Relaxed structures from a DFT study of a vacancy of O at the 180° domain wall on (100) in polar orthorhombic (Pca21) ZrO2

They can include metastable forms and reference structures, such as a clean host or a free molecule. Learned potentials proposed many of the starting structures, and made any amorphous part.

The defect with the wall at one place (O127Zr64, charge +2), relaxed in r2SCAN+rVV10:
191
Lattice="5.0826 5.0604 0 -5.0826 5.0604 0 -0.0706 -0.079 42.0612" pbc="T T T"
Zr 0.096 4.945 0.192
Zr 0.095 10.005 0.192
O -2.793 5.808 0.618
O 2.289 5.808 0.618
O -1.24 3.428 1.278
O -1.24 8.488 1.278
O 1.3 3.608 1.384
O 1.3 8.668 1.384
O -0.46 0.778 1.975
O -0.46 5.838 1.975
Zr -2.428 4.918 2.478
Zr 2.654 4.919 2.478
Zr 0.069 2.571 2.809
Zr 0.069 7.631 2.809
O -3.1 6.665 3.28
O 1.982 6.665 3.28
O -1.18 3.957 3.886
O 3.902 3.957 3.886
O -3.728 3.938 4.033
O 1.355 3.938 4.033
O -0.6 1.585 4.576
O -0.6 6.645 4.576
Zr -2.461 2.571 5.097
Zr -2.461 7.632 5.097
Zr 0.079 4.922 5.43
Zr 0.079 9.982 5.43
O -3.154 5.918 5.951
O 1.929 5.918 5.951
O -1.192 3.551 6.5
O -1.192 8.612 6.5
O 1.35 3.554 6.678
O 1.35 8.615 6.678
O -0.62 0.858 7.212
O -0.62 5.919 7.212
Zr -2.469 4.932 7.727
Zr 2.614 4.932 7.727
Zr 0.067 2.575 8.055
Zr 0.067 7.635 8.055
O -3.172 6.638 8.603
O 1.911 6.638 8.604
O -1.201 3.946 9.131
O 3.881 3.946 9.131
O -3.743 3.95 9.319
O 1.34 3.95 9.319
O -0.637 1.583 9.852
O -0.637 6.644 9.852
Zr -2.48 2.575 10.357
Zr -2.48 7.635 10.356
Zr 0.057 4.931 10.682
Zr 0.057 9.992 10.682
O -3.188 5.934 11.249
O 1.894 5.935 11.25
O -1.213 3.57 11.768
O -1.213 8.63 11.768
O 1.329 3.56 11.96
O 1.329 8.62 11.96
O -0.649 0.871 12.494
O -0.649 5.931 12.495
Zr -2.493 4.944 12.986
Zr 2.59 4.943 12.986
Zr 0.044 2.584 13.312
Zr 0.044 7.645 13.312
O -3.2 6.644 13.894
O 1.881 6.643 13.896
O -1.225 3.948 14.407
O 3.857 3.948 14.407
O -3.767 3.964 14.599
O 1.316 3.964 14.6
O -0.662 1.59 15.14
O -0.662 6.652 15.14
Zr -2.506 2.581 15.616
Zr 2.578 2.582 15.616
Zr 0.032 4.939 15.943
Zr 0.031 9.997 15.943
O -3.215 5.943 16.536
O 1.867 5.947 16.544
O -1.239 3.584 17.047
O -1.239 8.644 17.047
O 1.302 3.562 17.237
O 1.303 8.617 17.237
O -0.673 0.884 17.793
O -0.672 5.939 17.792
Zr -2.52 4.952 18.244
Zr 2.563 4.951 18.249
Zr 0.021 2.602 18.574
Zr 0.02 7.654 18.579
O 1.855 6.642 19.208
O -3.224 6.656 19.179
O 3.832 3.946 19.679
O -1.25 3.954 19.684
O -3.796 3.987 19.855
O 1.293 3.99 19.872
O -0.679 1.604 20.464
O -0.678 6.669 20.478
Zr -2.519 2.606 20.879
Zr 2.546 2.583 20.879
Zr 0.021 4.937 21.227
Zr 0.015 10.002 21.19
O -3.28 5.951 21.824
O 1.841 6.001 21.92
O -1.241 3.604 22.311
O -1.269 8.696 22.313
O 1.31 3.576 22.449
O 1.298 8.622 22.44
O -0.605 5.882 23.205
O -0.751 0.843 23.264
Zr -2.501 4.943 23.535
Zr 2.49 4.944 23.555
Zr 0.033 7.727 23.73
Zr 0.144 2.541 23.82
O -2.936 6.779 24.252
O 1.583 6.607 24.686
O -1.318 3.68 24.959
O -3.856 4.124 24.999
O 1.24 4.081 25.04
O -1.276 8.697 25.054
O 0.257 1.744 25.792
Zr 2.352 2.514 26.178
Zr -2.587 2.593 26.21
Zr -0.065 4.753 26.512
Zr -0.093 9.98 26.467
O -1.818 5.875 26.729
O 3.092 5.836 26.866
O 1.219 8.554 27.517
O 1.201 3.491 27.618
O -1.303 3.575 27.701
O -1.335 8.625 27.696
O 0.662 5.98 27.978
O 0.694 0.821 28.192
Zr -2.612 4.893 28.813
Zr 2.487 4.895 28.778
Zr -0.059 7.615 29.097
Zr -0.035 2.517 29.16
O -1.896 6.609 29.529
O 3.188 6.618 29.549
O -3.87 3.931 30.136
O 1.206 3.949 30.149
O -1.332 3.897 30.323
O 3.758 3.903 30.311
O 0.663 1.539 30.832
O 0.651 6.582 30.761
Zr -2.604 2.545 31.424
Zr 2.493 2.564 31.432
Zr -0.059 4.905 31.755
Zr -0.062 9.961 31.764
O -1.904 5.902 32.207
O 3.176 5.893 32.21
O 1.204 3.517 32.771
O 1.198 8.574 32.762
O -1.34 3.54 32.949
O -1.338 8.601 32.951
O 0.627 0.837 33.47
O 0.636 5.911 33.451
Zr -2.607 4.901 34.057
Zr 2.474 4.903 34.062
Zr -0.075 2.545 34.389
Zr -0.073 7.604 34.392
O -1.925 6.621 34.856
O 3.156 6.624 34.856
O -3.893 3.931 35.404
O 1.188 3.934 35.405
O -1.35 3.923 35.581
O 3.732 3.922 35.581
O 0.608 1.561 36.12
O 0.609 6.617 36.116
Zr -2.623 2.562 36.687
Zr 2.459 2.561 36.687
Zr -0.086 4.911 37.022
Zr -0.086 9.973 37.021
O -1.951 5.892 37.495
O 3.132 5.892 37.495
O 1.18 3.537 38.049
O 1.18 8.598 38.048
O -1.366 3.528 38.196
O -1.366 8.588 38.196
O 0.548 0.816 38.794
O 0.548 5.877 38.793
Zr -2.616 4.907 39.31
Zr 2.467 4.907 39.31
Zr -0.125 2.561 39.639
Zr -0.125 7.621 39.639
O -2.101 6.708 40.099
O 2.982 6.708 40.099
O -3.845 3.867 40.699
O 1.238 3.867 40.699
O -1.303 4.056 40.802
O 3.78 4.056 40.802
O 0.224 1.667 41.461
O 0.223 6.727 41.461
Zr -2.643 2.53 41.927
Zr 2.44 2.53 41.927

The defect with the wall at one place (O127Zr64, charge +2), relaxed in r2SCAN+rVV10:
191
Lattice="5.0826 5.0604 0 -5.0826 5.0604 0 -0.0706 -0.079 42.0612" pbc="T T T"
Zr 0.089 4.944 0.17
Zr 0.089 10.004 0.17
O -2.792 5.809 0.609
O 2.29 5.809 0.609
O -1.24 3.422 1.265
O -1.241 8.483 1.265
O 1.3 3.605 1.372
O 1.3 8.666 1.372
O -0.456 0.771 1.967
O -0.455 5.832 1.967
Zr -2.42 4.91 2.457
Zr 2.663 4.91 2.457
Zr 0.078 2.564 2.787
Zr 0.078 7.624 2.787
O -3.089 6.656 3.272
O 1.994 6.656 3.272
O -1.166 3.946 3.873
O 3.917 3.946 3.873
O -3.711 3.929 4.019
O 1.371 3.929 4.019
O -0.58 1.574 4.568
O -0.58 6.635 4.568
Zr -2.441 2.559 5.075
Zr -2.441 7.619 5.075
Zr 0.102 4.911 5.407
Zr 0.102 9.971 5.407
O -3.126 5.904 5.944
O 1.957 5.904 5.944
O -1.162 3.537 6.486
O -1.162 8.597 6.486
O 1.381 3.538 6.662
O 1.381 8.598 6.663
O -0.586 0.841 7.204
O -0.586 5.902 7.204
Zr -2.432 4.913 7.704
Zr 2.651 4.912 7.704
Zr 0.106 2.556 8.031
Zr 0.106 7.617 8.032
O -3.129 6.619 8.594
O 1.953 6.618 8.595
O -1.156 3.924 9.116
O 3.926 3.925 9.118
O -3.696 3.931 9.303
O 1.387 3.931 9.301
O -0.586 1.561 9.842
O -0.586 6.622 9.843
Zr -2.429 2.551 10.332
Zr -2.429 7.612 10.332
Zr 0.112 4.909 10.658
Zr 0.111 9.969 10.66
O -3.128 5.908 11.239
O 1.954 5.909 11.241
O -1.151 3.544 11.751
O -1.151 8.602 11.756
O 1.392 3.53 11.939
O 1.392 8.592 11.944
O -0.584 0.842 12.483
O -0.582 5.903 12.485
Zr -2.423 4.913 12.961
Zr 2.657 4.912 12.961
Zr 0.116 2.555 13.287
Zr 0.116 7.614 13.289
O -3.126 6.613 13.883
O 1.956 6.611 13.888
O -1.147 3.915 14.386
O 3.935 3.916 14.397
O -3.685 3.931 14.584
O 1.395 3.939 14.575
O -0.578 1.552 15.128
O -0.579 6.62 15.133
Zr -2.417 2.55 15.591
Zr -2.424 7.607 15.591
Zr -4.964 4.895 15.919
Zr 0.12 4.908 15.918
O -3.125 5.905 16.528
O 1.958 5.921 16.544
O -1.143 3.553 17.011
O -1.146 8.597 17.048
O 1.401 3.522 17.19
O 1.395 8.578 17.24
O -0.586 0.83 17.764
O -0.559 5.905 17.808
Zr -2.419 4.915 18.232
Zr 2.668 4.91 18.209
Zr 0.124 2.534 18.517
Zr 0.126 7.63 18.59
O -3.137 6.589 19.177
O 1.932 6.58 19.253
O -1.137 3.885 19.621
O 3.953 3.937 19.706
O 1.432 3.904 19.765
O -3.664 3.932 19.881
O -0.579 1.606 20.426
O -0.614 6.617 20.511
Zr -2.405 2.588 20.906
Zr -2.434 7.596 20.892
Zr 0.215 4.872 21.024
Zr -4.964 4.927 21.209
O -3.121 5.944 21.845
O 1.77 6.015 21.874
O -1.119 3.929 22.331
O 1.381 3.569 22.411
O -1.14 8.57 22.37
O -3.678 3.587 22.496
O -0.704 0.932 22.957
Zr 2.596 4.955 23.542
Zr -2.559 4.93 23.636
Zr 0.06 2.613 23.842
Zr 0.126 7.804 23.944
O -3.232 6.678 24.366
O 1.878 6.669 24.412
O -1.239 3.921 24.909
O 1.321 3.977 25.042
O 3.881 3.991 24.973
O -3.78 3.981 25.088
O -0.739 6.483 25.262
O -0.603 1.618 25.638
Zr -2.457 2.556 26.221
Zr 2.562 2.601 26.169
Zr 0.049 4.924 26.499
Zr -5.045 4.978 26.571
O -3.127 5.897 26.957
O 1.942 5.878 26.963
O -1.226 8.61 27.535
O 1.301 3.529 27.646
O -1.213 3.586 27.555
O 1.318 8.601 27.665
O -0.521 5.932 28.211
O -0.527 0.82 28.336
Zr -2.496 4.947 28.809
Zr 2.574 4.934 28.823
Zr 0.088 7.674 29.136
Zr 0.095 2.61 29.151
O -2.844 6.801 29.491
O 2.227 6.793 29.49
O 3.771 3.849 30.231
O -1.307 3.854 30.224
O -3.853 4.163 30.239
O 1.224 4.161 30.236
O 0.207 1.733 30.979
O 0.181 6.778 30.957
Zr -2.681 2.59 31.431
Zr 2.407 2.583 31.438
Zr -0.125 4.933 31.767
Zr 4.96 4.935 31.76
O -2.12 5.848 32.14
O 2.964 5.854 32.132
O 1.157 3.506 32.814
O 1.154 8.563 32.81
O -1.387 3.564 32.923
O -1.386 8.628 32.925
O 0.508 0.811 33.506
O 0.51 5.877 33.502
Zr -2.675 4.909 34.047
Zr 2.41 4.91 34.045
Zr -0.125 2.565 34.379
Zr -0.126 7.627 34.38
O -2.007 6.652 34.82
O 3.076 6.653 34.82
O -3.939 3.948 35.421
O 1.144 3.95 35.42
O -1.396 3.937 35.566
O 3.686 3.937 35.566
O 0.547 1.583 36.123
O 0.547 6.643 36.123
Zr -2.665 2.567 36.668
Zr 2.417 2.567 36.668
Zr -0.119 4.916 37.005
Zr -0.12 9.976 37.006
O -1.994 5.893 37.477
O 3.089 5.893 37.477
O 1.152 3.54 38.049
O 1.152 8.6 38.049
O -1.393 3.529 38.183
O -1.393 8.589 38.183
O 0.519 0.815 38.788
O 0.519 5.875 38.787
Zr -2.639 4.908 39.289
Zr 2.444 4.908 39.289
Zr -0.143 2.565 39.62
Zr -0.143 7.625 39.62
O -2.117 6.707 40.086
O 2.966 6.707 40.086
O -3.858 3.867 40.691
O 1.225 3.867 40.691
O -1.317 4.056 40.79
O 3.765 4.056 40.791
O 0.213 1.665 41.45
O 0.213 6.726 41.45
Zr -2.648 2.529 41.906
Zr 2.435 2.529 41.906
